Relaxed surfaces of Ta3S2 (Aem2)

Miller indices refer to the conventional cell with roughly a = 7.5 Å, b = 17.2 Å, c = 5.6 Å. A slab's termination, or an adsorbate's site, needn't be the most stable one. Unless it was free, the lattice is the bulk crystal's, which may come from another functional.

A (100) slab (16 S and 24 Ta atoms), relaxed in r2SCAN+rVV10:
40
Lattice="5.6213 0 0 -2.8107 8.6197 0 0 0 28.6007" pbc="T T F"
S 2.145 2.13 7.36
S 2.145 6.489 7.36
Ta 1.486 4.31 8.112
Ta 4.175 2.914 8.555
Ta -1.446 5.706 8.555
S 4.948 0.708 9.17
S -0.673 7.912 9.17
Ta 1.434 1.865 9.756
Ta 1.434 6.754 9.756
Ta -0.02 4.31 10.566
Ta 2.784 4.31 10.644
Ta 4.22 1.851 11.329
Ta -1.401 6.769 11.329
S 2.104 0.69 11.812
S 2.104 7.93 11.812
Ta 1.362 2.855 12.663
Ta 1.362 5.765 12.663
Ta -1.332 4.31 13.148
S 4.897 1.997 13.665
S -0.725 6.623 13.665
S 2.086 1.997 14.935
S 2.086 6.623 14.935
Ta 1.478 4.31 15.453
Ta 4.172 2.855 15.938
Ta -1.449 5.765 15.938
S 4.915 0.69 16.789
S -0.706 7.93 16.789
Ta 1.409 1.851 17.272
Ta 1.409 6.769 17.272
Ta -0.026 4.31 17.957
Ta 2.79 4.31 18.035
Ta 4.245 1.865 18.844
Ta -1.377 6.754 18.844
S 2.137 0.708 19.431
S 2.137 7.912 19.431
Ta 1.365 2.914 20.045
Ta 1.365 5.706 20.045
Ta -1.325 4.31 20.489
S -0.666 2.13 21.241
S -0.666 6.489 21.241

A (011) slab (16 S and 24 Ta atoms), relaxed in r2SCAN+rVV10 with the first 14 atoms held:
40
Lattice="7.4788 0 0 0 9.0664 0 0 0 25.4633" pbc="T T F"
S 3.111 8.577 10.826
Ta 2.568 1.891 10.961
Ta 5.38 3.294 11.29
Ta 0.783 4.247 11.641
Ta 7.439 1.484 12.21
S 3.111 3.894 12.255
S 6.19 5.133 12.669
Ta 6.696 7.783 12.794
S 1.289 6.461 13.102
Ta 2.099 8.759 13.072
S 4.368 7.706 13.498
Ta 4.911 1.02 13.633
Ta 2.099 2.423 13.963
Ta 6.696 3.375 14.314
S 4.505 0.624 6.781
S 1.088 8.099 7.53
S 4.361 4.687 7.998
Ta 6.423 8.927 8.064
Ta 2.608 0.722 8.492
Ta 4.824 2.349 8.534
Ta 2.199 3.713 8.871
Ta 6.565 4.73 9.128
Ta 0.017 2.119 9.483
S 1.267 5.811 9.798
S 6.001 7.294 9.881
Ta 0.723 8.459 10.227
Ta 5.298 0.508 10.625
Ta 0 0.616 14.828
S 4.364 3.127 14.898
S 1.218 4.374 15.383
Ta 0.9 6.976 15.407
Ta 5.386 7.901 15.683
Ta 2.577 0.219 16.153
Ta 5.356 1.632 16.543
S 3.222 6.96 16.467
Ta 0.824 2.448 16.777
S 6.79 6.578 17.277
Ta 0 8.877 17.418
S 3.183 2.004 17.713
S 6.81 1.824 18.6

A (140) slab (24 S and 36 Ta atoms), relaxed in r2SCAN+rVV10:
60
Lattice="5.6213 0 0 -2.8107 17.2635 0 0 0 29.9127" pbc="T T F"
S 5.009 0.871 7.491
S -0.675 15.795 7.755
S 2.173 2.934 8.65
Ta 1.433 0.636 8.853
Ta 1.379 16.372 9.055
Ta 4.216 1.925 9.582
Ta -1.322 15.248 10.029
S 4.902 3.912 10.761
Ta 1.377 2.612 11.043
S -0.652 7.334 11.156
Ta 2.777 0.142 11.346
Ta 5.594 0.07 11.306
S 2.088 5.027 11.392
S -0.688 13.48 11.525
Ta 1.342 14.905 11.455
S 2.156 9.351 12.304
Ta 1.388 7.051 12.498
Ta 4.293 2.324 12.569
Ta 4.183 5.436 12.665
Ta -1.389 15.412 12.983
Ta 4.195 8.336 13.231
Ta 1.357 1.173 13.597
Ta 1.497 4.297 13.694
S 2.117 14.341 13.675
Ta 1.4 16.774 13.798
S -0.734 10.318 14.411
Ta 1.363 9.013 14.706
S 4.889 1.606 14.833
Ta -0.025 6.467 14.935
S -0.712 13.66 14.875
Ta 2.785 6.541 14.978
S -0.712 16.611 15.038
S 2.078 11.402 15.08
Ta 4.174 3.995 15.207
S 2.077 2.69 15.502
Ta 1.4 13.497 16.115
Ta -1.313 8.711 16.219
S 2.117 15.93 16.238
Ta -1.453 11.835 16.316
Ta 1.385 4.672 16.682
Ta -1.389 14.86 16.93
Ta 1.372 7.572 17.248
Ta 1.482 10.684 17.343
Ta 4.199 5.957 17.414
S 4.967 3.656 17.609
S -0.688 16.792 18.388
S -0.723 7.981 18.521
Ta 1.342 15.367 18.458
Ta -0.034 12.866 18.566
Ta 2.784 12.938 18.606
S 2.158 5.674 18.756
Ta -1.434 10.396 18.869
S 2.092 9.096 19.151
Ta -1.322 15.023 19.883
Ta 1.406 11.083 20.331
Ta 1.379 13.899 20.858
Ta -1.378 12.372 21.06
S -0.638 10.074 21.262
S -0.675 14.477 22.157
S 2.198 12.136 22.422

A (122) slab (40 S and 60 Ta atoms), relaxed in r2SCAN+rVV10 with the first 41 atoms held:
100
Lattice="9.0664 0 0 -1.7427 15.8837 0 0 0 28.6599" pbc="T T F"
Ta -0.307 8.503 11.797
Ta 3.375 11.634 11.996
Ta 1.891 0.307 12.483
Ta 4.247 2.217 12.523
S 6.835 15.635 12.538
Ta 2.423 8.802 12.635
Ta 1.484 3.183 12.782
S 5.133 4.514 12.793
Ta 0.613 11.051 12.808
Ta -1.179 13.355 12.901
S 7.706 6.509 12.961
Ta 7.783 4.08 13.082
S 5.59 12.602 13.201
Ta 1.02 6.044 13.271
Ta 6.911 10.547 13.609
S 4.261 10.029 13.661
Ta 1.552 13.654 13.739
S 3.894 0.232 13.884
S 6.461 2.233 14.069
Ta 8.759 1.46 14.313
S 3.023 6.99 14.307
Ta 3.375 4.592 14.512
Ta 0.149 9.148 14.999
Ta 2.504 11.058 15.039
S 6.835 8.592 15.054
Ta 2.423 1.76 15.152
Ta 0.613 4.008 15.325
Ta -0.259 12.024 15.298
S 3.39 13.355 15.31
Ta 7.888 6.312 15.417
S 5.963 15.35 15.477
Ta 6.04 12.921 15.598
S 5.59 5.559 15.718
Ta -0.723 14.885 15.787
Ta 6.911 3.505 16.125
S 4.261 2.986 16.177
Ta 1.552 6.612 16.256
S 2.151 9.073 16.4
S 4.719 11.074 16.585
Ta 7.016 10.301 16.83
S 1.28 15.831 16.823
S -0.316 13.798 7.163
S 5.458 2.316 7.417
S 0.464 4.654 7.647
S 4.206 13.896 7.59
Ta 3.255 1.292 7.932
Ta 2.354 9.461 7.934
S 7.358 10.636 7.972
Ta 1.843 14.422 7.966
Ta 0.504 11.697 8.109
Ta 0.636 2.344 8.234
Ta 2.7 4.207 8.41
Ta 5.846 0.245 8.569
S 8.311 0.475 8.699
Ta -0.259 8.937 8.735
Ta 3.153 11.99 8.87
S 4.711 5.275 9.075
Ta -0.316 15.529 9.364
Ta 5.074 2.953 9.769
S -0.522 6.837 9.83
Ta 1.853 7.487 10.098
Ta 4.13 9.45 10.139
S 5.154 11.653 10.17
Ta 0.584 4.594 10.339
Ta 2.353 2.255 10.362
Ta 1.464 10.295 10.372
S -1.371 13.528 10.429
Ta 7.769 11.105 10.511
Ta 2.255 15.833 10.488
S 7.366 3.783 10.629
Ta 1.059 13.158 10.719
S 6.072 1.108 11.007
Ta 8.679 1.691 11.011
Ta 3.304 4.891 11.237
S 3.955 7.329 11.276
S 6.446 9.28 11.491
S 3.115 14.001 11.851
Ta 1.604 13.35 17.078
Ta 0.19 2.07 17.472
Ta 2.436 4.05 17.533
S 6.837 1.569 17.726
Ta 0.767 10.607 17.677
Ta -0.292 5.083 17.842
Ta -0.572 7.966 17.909
Ta -1.154 12.86 17.859
Ta 6.152 15.12 17.861
Ta 6.094 6.008 18.012
S 3.428 6.297 17.968
S 6.209 8.416 18.417
Ta 5.143 12.49 18.415
Ta -0.319 15.581 18.523
S 2.584 12.02 18.828
S 2.175 2.077 19.076
Ta 7.111 3.44 19.189
Ta 1.535 6.512 19.395
S 4.605 14.517 19.543
S 0.956 8.863 19.552
Ta 0.713 3.748 19.987
S 5.533 4.878 20.089
S 1.181 5.484 21.49

A (001) slab (32 S and 48 Ta atoms), relaxed in r2SCAN+rVV10 with the first 30 atoms held:
80
Lattice="7.4788 0 0 0 17.2394 0 0 0 25.4477" pbc="T T F"
Ta 2.099 2.874 11.636
Ta 2.099 5.746 11.636
Ta 5.38 11.494 11.636
Ta 5.38 14.365 11.636
Ta 6.696 1.86 11.674
Ta 6.696 6.76 11.674
Ta 0.783 10.479 11.674
Ta 0.783 15.38 11.674
Ta 4.911 4.31 11.757
Ta 2.568 12.93 11.757
S 1.289 0.699 12.376
S 4.368 2.005 12.367
S 4.368 6.615 12.367
S 1.289 7.921 12.376
S 6.19 9.319 12.376
S 3.111 10.625 12.367
S 3.111 15.235 12.367
S 6.19 16.541 12.376
Ta 0.039 4.31 13.071
Ta 7.439 12.93 13.071
Ta 5.38 2.874 14.446
Ta 5.38 5.746 14.446
Ta 2.099 11.494 14.446
Ta 2.099 14.365 14.446
Ta 0.783 1.86 14.485
Ta 0.783 6.76 14.485
Ta 6.696 10.479 14.485
Ta 6.696 15.38 14.485
Ta 2.568 4.31 14.568
Ta 4.911 12.93 14.568
Ta 7.418 4.31 7.647
Ta 0.06 12.93 7.647
Ta 0.692 1.953 9.042
Ta 0.692 6.667 9.042
Ta 6.786 10.573 9.042
Ta 6.786 15.286 9.042
Ta 5.369 2.961 9.061
Ta 2.518 4.31 9.102
Ta 5.369 5.659 9.061
Ta 2.11 11.581 9.061
Ta 4.96 12.93 9.102
Ta 2.11 14.279 9.061
S 3.073 1.975 9.312
S 3.073 6.645 9.312
S 4.406 10.595 9.312
S 4.406 15.264 9.312
S 6.143 0.696 9.391
S 6.143 7.924 9.391
S 1.336 9.315 9.391
S 1.336 16.544 9.391
Ta 7.458 4.31 10.365
Ta 0.021 12.93 10.365
S 6.156 0.67 15.195
S 3.128 1.989 15.181
S 3.128 6.63 15.181
S 6.156 7.95 15.195
S 1.323 9.29 15.195
S 4.351 10.609 15.181
S 4.351 15.25 15.181
S 1.323 16.57 15.195
Ta 7.461 4.31 16.019
Ta 0.018 12.93 16.019
Ta 4.824 4.31 17.086
Ta 2.655 12.93 17.086
Ta 6.711 1.736 17.216
Ta 2.184 2.874 17.187
Ta 2.184 5.746 17.187
Ta 6.711 6.884 17.216
Ta 0.767 10.356 17.216
Ta 5.295 11.493 17.187
Ta 5.295 14.366 17.187
Ta 0.767 15.503 17.216
S 1.223 0.965 18.314
S 4.571 2.295 18.301
S 4.571 6.325 18.301
S 1.223 7.654 18.314
S 6.255 9.585 18.314
S 2.908 10.915 18.301
S 2.908 14.944 18.301
S 6.255 16.274 18.314

A (120) slab (16 S and 24 Ta atoms), relaxed in r2SCAN+rVV10:
40
Lattice="5.6213 0 0 -2.8107 11.4119 0 0 0 28.2697" pbc="T T F"
S -0.677 6.198 7.509
S 2.19 8.504 8.006
Ta 1.38 6.331 8.924
Ta -1.383 7.844 9.218
Ta 4.296 4.954 9.492
S -0.646 10.091 9.766
S -0.688 2.803 10.35
Ta 1.401 8.835 10.324
Ta 1.346 4.175 10.732
Ta 2.781 6.527 11.365
Ta -0.036 6.579 11.423
Ta -1.442 9.012 11.926
S 2.085 10.337 12.079
Ta 4.232 4.174 12.346
S 2.116 2.941 12.665
S -0.727 11.137 13.07
Ta 1.478 8.249 13.279
S 4.912 1.925 13.594
Ta 1.402 5.204 13.551
Ta -1.45 6.841 13.889
Ta 1.361 11.154 14.381
Ta 1.402 1.379 14.719
S -0.71 4.659 14.676
Ta -1.332 9.747 14.99
S 2.084 6.859 15.2
S 2.116 3.643 15.605
Ta 4.232 2.41 15.924
S -0.726 7.658 16.191
Ta 1.369 8.983 16.344
Ta 5.585 0.005 16.846
Ta 2.781 0.056 16.905
Ta 1.346 2.409 17.538
S -0.688 3.78 17.92
Ta -1.41 9.161 17.945
S 2.165 7.904 18.504
Ta 4.296 1.629 18.778
Ta 1.428 10.151 19.051
Ta 1.38 0.252 19.346
S -0.62 9.491 20.264
S 4.944 0.386 20.76

A (142) slab (40 S and 60 Ta atoms), relaxed in r2SCAN+rVV10 with the first 47 atoms held:
100
Lattice="11.7529 0 0 -3.5793 13.7302 0 0 0 28.6714" pbc="T T F"
Ta 3.877 2.842 11.742
S 9.396 1.177 11.941
S 5.783 4.478 12.098
S 0.232 12.073 12.239
S 2.898 13.295 12.193
S 0.93 7.149 12.319
Ta -0.492 5.176 12.389
Ta 11.578 0.22 12.493
S -2.683 10.45 12.475
Ta 5.185 12.512 12.491
Ta 7.861 8.351 12.696
Ta 1.17 2.798 12.759
Ta 5.207 9.607 12.783
Ta 2.598 10.928 12.859
S 8.923 4.598 12.967
Ta 5.293 6.725 13.003
Ta 2.778 0.373 13.167
Ta 2.421 5.421 13.196
S 4.779 1.726 13.71
Ta 10.18 2.664 13.752
Ta 7.291 11.258 13.988
S 1.058 9.593 14.187
S -2.555 12.894 14.343
S -1.861 7.981 14.439
S 7.226 6.759 14.484
S 7.924 1.835 14.564
Ta 2.923 13.592 14.634
S 4.311 5.136 14.721
Ta 0.426 7.198 14.737
Ta 3.239 8.636 14.738
Ta 3.102 3.037 14.942
Ta 0.448 4.293 15.029
Ta 4.585 11.214 15.005
Ta 9.592 5.614 15.105
Ta 0.534 1.41 15.248
S 0.585 13.014 15.213
Ta 9.415 0.106 15.441
Ta 6.192 8.789 15.412
S 8.194 10.142 15.956
Ta 1.842 11.08 15.998
Ta 2.532 5.944 16.233
S 8.052 4.279 16.433
S 4.439 7.58 16.589
S 2.467 1.445 16.73
S 5.132 2.666 16.684
S -0.414 10.251 16.81
Ta -1.836 8.278 16.88
S 7.652 10.816 6.537
S 2.195 3.908 7.587
S 4.203 10.035 7.609
Ta 0.79 2.05 8.168
Ta 6.545 9.5 8.204
S 10.223 1.593 8.377
Ta -2.716 11.006 8.429
S 1.162 12.887 8.444
Ta -1.277 13.39 8.433
Ta 6.636 6.619 8.493
Ta 4.127 7.877 8.59
S -1.06 9.174 8.681
Ta 3.54 2.355 8.812
S 2.402 6.512 9.508
Ta 7.797 13.407 9.465
Ta 0.053 11.116 9.613
Ta 8.57 8.334 9.674
S -0.665 4.81 9.912
S 5.617 2.145 9.956
S 5.504 12.464 9.997
Ta 4.292 10.392 10.141
Ta 1.748 4.16 10.236
Ta 4.57 5.654 10.382
Ta 1.775 1.254 10.606
Ta 10.972 2.508 10.634
Ta 5.928 8.163 10.627
Ta 4.418 0.122 10.693
S 1.948 9.915 10.664
Ta 7.222 10.793 10.846
Ta -1.905 12.205 11.028
Ta 7.501 5.888 11.081
S 9.613 7.072 11.416
Ta 3.153 7.944 11.525
Ta 7.426 1.892 16.846
Ta 10.252 3.24 16.93
S 7.785 13.434 16.966
Ta 4.862 0.405 17.08
Ta 6.403 11.392 17.051
Ta -0.19 5.998 17.264
Ta 1.195 8.529 17.284
Ta 3.748 12.788 17.314
Ta 3.951 9.788 17.459
Ta 1.378 3.547 17.601
Ta 9.561 0.778 18.134
Ta 8.975 5.764 18.094
S 3.347 4.808 18.416
S 8.269 7.942 18.616
S -0.313 2.281 18.963
S 4.959 11.468 19.043
Ta 1.707 6.27 19.246
S 2.56 8.55 19.274
Ta -0.702 4.58 19.54
S 0.393 5.866 21.171

A (110) slab (24 S and 36 Ta atoms), relaxed in r2SCAN+rVV10:
60
Lattice="5.6213 0 0 0 18.7918 0 0 0 29.3037" pbc="T T F"
S 2.146 10.696 7.499
S 5.014 12.745 8.66
Ta 4.202 10.397 8.89
Ta 1.495 8.919 9.017
S 2.134 6.613 9.184
Ta 1.439 11.754 9.623
Ta 4.165 7.801 9.971
S 4.915 2.729 10.847
S 2.177 13.735 10.812
Ta 4.222 12.367 10.97
Ta 2.784 9.885 11.35
Ta 5.602 9.851 11.276
S 4.936 6.031 11.434
Ta 1.43 7.307 11.501
S 2.119 4.745 11.964
Ta 1.332 2.479 12.235
Ta 4.262 1.005 12.385
Ta 1.38 12.06 12.553
S 4.911 17.495 12.608
Ta 4.232 3.922 12.948
Ta 4.219 7.932 12.962
S 4.906 13.281 13.092
Ta 1.329 18.689 13.363
Ta 4.3 10.928 13.616
Ta 1.368 9.395 13.777
S 2.104 7.064 13.861
S 2.09 13.766 14.272
Ta 1.419 4.553 14.391
S 4.923 5.827 14.447
Ta 2.755 1.985 14.618
Ta 5.565 2.013 14.685
S 2.113 16.963 14.857
Ta 4.23 18.237 14.913
S 4.901 9.024 15.031
S 4.915 15.725 15.442
Ta 4.179 13.395 15.526
Ta 1.489 11.862 15.688
Ta 4.14 4.101 15.941
S 2.095 9.509 16.212
Ta 1.408 14.858 16.341
Ta 1.422 0.076 16.356
S 2.1 5.295 16.695
Ta 4.191 10.729 16.751
Ta 1.451 2.993 16.919
Ta 4.142 1.519 17.069
S 4.93 18.044 17.34
Ta 4.24 15.483 17.803
S 2.126 16.759 17.87
Ta 2.791 12.938 18.027
Ta 5.594 12.905 17.954
Ta 1.411 10.423 18.334
S 2.104 1.269 18.457
S 4.988 9.055 18.492
Ta 1.354 14.989 19.332
Ta 4.25 11.036 19.681
S 4.944 16.176 20.119
Ta 4.306 13.871 20.286
Ta 1.391 12.393 20.414
S 2.203 10.044 20.644
S 4.957 12.093 21.805

A (101) slab (40 S and 60 Ta atoms), relaxed in r2SCAN+rVV10 with the first 37 atoms held:
100
Lattice="9.3558 0 0 0 17.2394 0 0 0 25.8342" pbc="T T F"
S 1.989 9.319 10.96
S 1.989 16.541 10.96
S 7.201 2.005 11.349
S 7.201 6.615 11.349
Ta 4.067 10.479 11.644
Ta 4.067 15.38 11.644
Ta 9.005 12.93 11.944
Ta 0.098 2.874 12.128
Ta 0.098 5.746 12.128
S 8.206 10.625 12.105
S 8.206 15.235 12.105
Ta 2.633 4.31 12.314
Ta 2.57 12.93 12.267
Ta 5.142 2.874 12.404
Ta 5.142 5.746 12.404
S 4.05 0.699 12.509
S 4.05 7.921 12.509
Ta 5.444 12.93 12.783
Ta 1.127 10.479 12.95
Ta 1.127 15.38 12.95
S 0.3 0.699 13.207
S 0.3 7.921 13.207
S 5.512 10.625 13.596
S 5.512 15.235 13.596
Ta 2.379 1.86 13.891
Ta 2.379 6.76 13.891
Ta 7.317 4.31 14.19
S 6.517 2.005 14.351
S 6.517 6.615 14.351
Ta 7.765 11.494 14.375
Ta 7.765 14.365 14.375
Ta 0.882 4.31 14.513
Ta 0.945 12.93 14.561
Ta 3.453 11.494 14.651
Ta 3.453 14.365 14.651
S 2.361 9.319 14.756
S 2.361 16.541 14.756
S 6.501 2.031 7.203
S 6.501 6.588 7.203
S 2.357 10.707 7.335
S 2.357 15.152 7.335
Ta 3.114 12.93 7.635
Ta 5.802 4.31 7.818
Ta 3.278 2.989 7.924
Ta 3.278 5.631 7.924
Ta 5.957 12.93 7.933
S 3.547 0.697 8.499
S 3.547 7.923 8.499
Ta 4.402 10.58 8.614
Ta 4.402 15.279 8.614
Ta 8.641 12.93 8.696
Ta 8.044 2.847 8.866
Ta 8.044 5.772 8.866
S 8.888 10.605 8.983
S 8.888 15.254 8.983
Ta 5.538 1.804 9.55
Ta 1.365 4.31 9.645
Ta 5.538 6.815 9.55
S 0.654 1.918 9.723
S 0.654 6.702 9.723
Ta 1.756 11.467 9.829
Ta 1.756 14.392 9.829
Ta 4.213 4.31 10.14
S 5.77 9.292 10.142
Ta 4.294 12.93 10.148
S 5.77 16.568 10.142
Ta 6.791 11.49 10.256
Ta 6.791 14.369 10.256
Ta 2.821 1.807 10.732
Ta 2.821 6.812 10.732
Ta 6.96 4.31 10.801
Ta 3.725 4.31 15.055
Ta 8.791 1.788 15.256
Ta 8.791 6.831 15.256
S 7.868 9.33 15.575
S 7.868 16.529 15.575
S 3.793 2.025 15.977
S 3.793 6.595 15.977
Ta 5.675 12.93 15.959
Ta 0.688 10.404 16.058
Ta 0.688 15.455 16.058
Ta 6.118 2.904 16.54
Ta 6.118 5.716 16.54
Ta 1.661 2.904 16.784
Ta 1.661 5.715 16.784
Ta 8.594 4.31 16.903
Ta 8.643 12.93 16.892
Ta 2.467 12.93 17.037
Ta 6.824 10.846 17.109
Ta 6.824 15.013 17.109
S 0.775 0.6 17.235
S 0.775 8.02 17.235
S 4.371 11.18 17.209
S 4.371 14.679 17.209
Ta 8.307 1.873 18.098
Ta 8.307 6.747 18.098
S 0.853 11.376 18.223
S 0.853 14.483 18.223
S 6.068 1.591 18.587
S 6.068 7.029 18.587

A (031) slab (24 S and 36 Ta atoms), relaxed in r2SCAN+rVV10 with the first 31 atoms held:
60
Lattice="7.4788 0 0 0 12.0581 0 0 0 29.9961" pbc="T T F"
Ta 6.696 6.504 11.778
S 4.368 6.123 12.375
S 1.289 2.218 12.5
Ta 2.099 7.256 12.46
Ta 7.439 9.244 12.481
Ta 5.38 11.274 12.459
Ta 0.783 11.972 13.196
S 6.19 3.218 13.478
Ta 4.911 8.197 13.551
S 3.111 11.384 13.589
Ta 0.783 4.539 13.787
S 3.111 4.158 14.384
S 6.19 0.253 14.509
Ta 5.38 5.29 14.469
Ta 0.039 7.278 14.49
Ta 2.099 9.309 14.468
Ta 6.696 10.007 15.205
S 1.289 1.252 15.487
Ta 2.568 6.232 15.56
S 4.368 9.419 15.598
Ta 6.696 2.573 15.796
S 4.368 2.193 16.393
Ta 2.099 3.325 16.478
Ta 7.439 5.313 16.499
Ta 5.38 7.343 16.477
S 1.289 10.346 16.519
Ta 0.783 8.042 17.214
S 6.19 11.345 17.496
Ta 4.911 4.266 17.569
S 3.111 7.454 17.607
Ta 0.783 0.608 17.806
S 1.226 9.191 7.385
S 4.485 10.291 8.016
Ta 6.845 10.502 8.076
Ta 0.29 1.058 8.742
Ta 2.19 11.035 8.756
S 6.335 7.016 9.397
Ta 0.745 8.503 9.803
Ta 4.934 11.995 9.786
S 4.417 2.297 10.307
S 3.075 8.005 10.285
Ta 5.379 9.149 10.447
Ta 2.255 1.019 10.646
Ta 0.074 11.167 10.598
Ta 6.655 1.692 11.291
S 1.171 5.151 11.386
Ta 2.69 10.172 11.502
Ta 5.319 1.356 18.411
Ta 2.08 5.369 18.477
Ta 0.024 3.225 18.551
S 6.322 8.338 18.644
S 2.968 0.158 18.887
Ta 6.737 5.974 19.148
Ta 2.725 2.474 19.281
S 4.387 5.524 19.675
Ta 5.342 3.413 20.4
S 1.159 6.37 20.689
Ta 0.825 4.065 21.085
S 2.954 3.033 21.583
S 6.571 3.297 22.444

A (031) slab (40 S and 60 Ta atoms), relaxed in r2SCAN+rVV10 with the first 31 atoms held:
100
Lattice="7.4788 0 0 0 12.0581 0 0 0 38.0329" pbc="T T F"
Ta 6.696 2.573 15.796
S 4.368 2.193 16.393
Ta 2.099 3.325 16.478
Ta 7.439 5.313 16.499
Ta 5.38 7.343 16.477
S 1.289 10.346 16.519
Ta 0.783 8.042 17.214
S 6.19 11.345 17.496
Ta 4.911 4.266 17.569
S 3.111 7.454 17.607
Ta 0.783 0.608 17.806
S 3.111 0.227 18.402
Ta 5.38 1.36 18.487
Ta 0.039 3.348 18.509
Ta 2.099 5.378 18.486
S 6.19 8.38 18.528
Ta 6.696 6.076 19.223
S 1.289 9.379 19.505
Ta 2.568 2.301 19.578
S 4.368 5.488 19.617
Ta 6.696 10.7 19.815
S 4.368 10.32 20.411
Ta 7.439 1.382 20.518
Ta 5.38 3.412 20.496
S 1.289 6.415 20.537
Ta 2.099 11.452 20.497
Ta 0.783 4.111 21.232
S 6.19 7.414 21.514
Ta 4.911 0.336 21.588
S 3.111 3.523 21.626
Ta 0.783 8.735 21.824
S 1.223 9.193 7.423
S 4.482 10.289 8.056
Ta 6.841 10.493 8.134
Ta 0.268 1.032 8.805
Ta 2.181 11.021 8.81
S 6.356 7.027 9.42
Ta 0.766 8.497 9.843
Ta 4.93 11.947 9.862
S 4.406 2.251 10.344
S 3.091 8.002 10.308
Ta 5.396 9.121 10.51
Ta 2.241 0.988 10.699
Ta 0.075 11.135 10.679
Ta 6.633 1.647 11.354
S 1.158 5.148 11.357
Ta 2.705 10.152 11.561
Ta 6.716 6.547 11.815
S 4.397 6.058 12.306
S 1.261 2.216 12.507
Ta 2.109 7.204 12.463
Ta 5.371 11.189 12.547
Ta 0.013 9.199 12.558
Ta 0.808 11.951 13.295
S 6.126 3.221 13.432
Ta 4.907 8.16 13.544
S 3.145 11.433 13.631
Ta 0.751 4.546 13.747
S 3.083 4.158 14.365
S 6.185 0.254 14.542
Ta 5.36 5.292 14.468
Ta 0.047 7.263 14.512
Ta 2.135 9.303 14.48
Ta 6.699 9.996 15.233
S 1.292 1.258 15.499
Ta 2.572 6.226 15.557
S 4.378 9.403 15.585
S 3.119 8.387 22.388
Ta 2.105 1.451 22.525
Ta 5.382 9.492 22.495
Ta 0.037 11.473 22.522
S 6.186 4.418 22.573
Ta 6.721 2.131 23.299
S 1.318 5.421 23.464
Ta 2.576 10.435 23.614
S 4.392 1.554 23.666
Ta 6.685 6.762 23.81
S 4.325 6.39 24.382
Ta 2.072 7.531 24.443
Ta 7.431 9.463 24.504
Ta 5.389 11.523 24.561
S 1.3 2.396 24.663
Ta 0.751 0.064 25.251
Ta 4.904 8.482 25.543
Ta 0.81 4.769 25.663
S 3.088 11.681 25.719
S 6.291 3.469 25.955
Ta 5.321 5.591 26.409
Ta 0.034 7.396 26.545
Ta 2.07 9.543 26.498
S 6.318 0.418 26.713
S 2.943 4.36 26.843
Ta 6.73 10.114 27.178
Ta 2.734 6.665 27.25
S 4.377 9.661 27.692
Ta 5.364 7.568 28.413
S 1.149 10.503 28.729
Ta 0.839 8.193 29.089
S 2.975 7.15 29.566
S 6.597 7.406 30.45
